Relaxed structures from a DFT study of these cases:
- HfCl4 adsorbed on a full inhibitor layer of iodoethane (bound by EtI → C2H5* + I*; 1.7 per nm²) on amorphous HfO2 with 6.7 OH per nm²
- the reaction HfCl4 → HfCl3* + Cl* at a full inhibitor layer of iodoethane (bound by EtI → C2H5* + I*; 1.7 per nm²) on amorphous HfO2 with 6.7 OH per nm²
- the reaction O-H* + HfCl4 → O-HfCl3* + HCl at a full inhibitor layer of iodoethane (bound by EtI → C2H5* + I*; 1.7 per nm²) on amorphous HfO2 with 6.7 OH per nm²
- the reaction [I]* + HfCl4 → Cl* + [I]HfCl3 at a full inhibitor layer of iodoethane (bound by EtI → C2H5* + I*; 1.7 per nm²) on amorphous HfO2 with 6.7 OH per nm²
- HfCl4 adsorbed on a full inhibitor layer of iodoethane (bound by EtI → C2H5* + I*; 1.7 per nm²), less one molecule per cell, on amorphous HfO2 with 6.7 OH per nm²
- the reaction HfCl4 → HfCl3* + Cl* at a full inhibitor layer of iodoethane (bound by EtI → C2H5* + I*; 1.7 per nm²), less one molecule per cell, on amorphous HfO2 with 6.7 OH per nm²
- the reaction O-H* + HfCl4 → O-HfCl3* + HCl at a full inhibitor layer of iodoethane (bound by EtI → C2H5* + I*; 1.7 per nm²), less one molecule per cell, on amorphous HfO2 with 6.7 OH per nm²
- the reaction [I]* + HfCl4 → Cl* + [I]HfCl3* at a full inhibitor layer of iodoethane (bound by EtI → C2H5* + I*; 1.7 per nm²), less one molecule per cell, on amorphous HfO2 with 6.7 OH per nm²

They can include metastable forms and reference structures, such as a clean host or a free molecule. Learned potentials proposed many of the starting structures, and made any amorphous part.

A slab (C2ClH19Hf28O63), relaxed in r2SCAN+rVV10 with the first 49 atoms held:
113
Lattice="11.0452 0 0 -0.3012 10.8186 0 0 0 30" pbc="T T F"
H 3.936 6.808 6
O 4.147 7.473 6.655
H 0.503 1.544 7.021
H 2.618 3.776 7.005
O 1.034 0.885 7.479
O 1.971 3.436 7.627
H 6.892 8.544 7.691
O 1.544 9.102 7.87
O 9.528 8.735 8.066
Hf 3.057 7.979 8.209
H 4.377 10.627 8.22
O 2.018 6.307 8.3
O 4.565 9.685 8.312
O 6.901 8.257 8.61
Hf -0.088 9.996 8.559
O 10.165 4.413 8.75
Hf 2.333 1.742 8.914
O 4.261 1.958 8.916
Hf 1.026 4.792 8.981
H 6.879 6.044 8.958
O 9.872 0.572 9.287
O 6.962 5.309 9.578
O 7.571 2.533 9.751
Hf 8.725 8.243 9.782
O 1.72 0.124 9.932
Hf 5.617 9.168 10.042
O 1.548 3.061 10.13
Hf 8.717 4.309 10.109
O 3.958 7.954 10.117
Hf 5.618 2.347 10.356
O 9.403 6.454 10.389
O 10.53 9.066 10.431
O 5.564 0.263 10.567
Hf 8.797 1.012 10.78
O 7.66 9.826 10.836
O 0.983 5.385 10.872
O 5.046 4.194 10.951
O 6.887 7.56 10.973
O 9.74 2.813 11.216
Hf 6.206 5.764 11.69
O 1.466 8.172 11.661
Hf 0.733 10.249 11.7
Hf -0.152 6.857 11.828
Hf 0.517 3.438 11.92
O 7.726 4.499 11.956
O 4.279 2.079 12.061
O 6.846 1.814 12.203
Hf 3.387 7.977 12.179
O 5.192 9.052 12.168
O 9.971 0.183 12.259
O 1.005 1.497 12.362
O 4.176 6.139 12.356
O 10.283 5.046 12.605
O 2.786 10.19 12.573
Hf 5.146 0.306 12.65
Hf 4.036 3.944 12.802
O 9.41 8.112 12.817
Hf 7.379 8.694 12.751
O 2.057 4.093 13.153
O 6.782 6.881 13.451
O 6.7 10.465 13.491
Hf 7.433 3.167 13.596
O 5.787 4.37 13.613
O 0.44 9.91 13.735
O 0.416 6.855 13.923
Hf 10.758 1.065 13.995
O -0.05 3.149 14.193
O 8.83 1.771 14.306
O 3.01 8.097 14.253
O 4.464 0.087 14.561
O 3.829 2.746 14.6
Hf 10.272 5.142 14.593
O 8.297 4.725 14.849
Hf 10.15 8.622 14.757
Hf 2.252 10.095 14.763
O 7.888 8.734 14.892
O 6.471 1.92 14.997
H 5.597 5.179 15.012
O 1.528 1.208 15.089
Hf 1.894 3.316 15.069
Hf 7.826 0.201 15.155
O 3.238 5.165 15.316
Hf 7.505 6.666 15.353
Hf 1.928 6.822 15.386
O 9.56 10.53 15.377
O 9.533 6.841 15.61
O 0.797 4.984 15.84
Hf 4.716 1.577 15.95
O 5.763 5.635 15.894
O 0.981 8.624 15.869
O 6.427 0.146 16.729
O 3.082 10.812 16.708
O 2.953 3.019 16.951
H 6.359 3.397 17.096
Hf 4.156 4.946 17.089
O 5.419 3.209 17.192
O 2.989 6.788 17.206
H 5.863 10.14 17.152
O 7.253 7.332 17.298
H 2.71 0.158 17.376
H 8.269 9.114 17.493
H 2.577 2.932 17.839
H 6.291 6.607 18.038
H 2.791 7.224 18.037
C 8.119 8.173 18.041
H 9.105 7.699 18.133
O 5.545 5.967 18.411
H 5.324 6.097 19.336
H 6.563 8.939 19.336
Cl 3.134 4.626 19.389
C 7.548 8.47 19.413
H 7.453 7.555 20.001
H 8.204 9.151 19.958
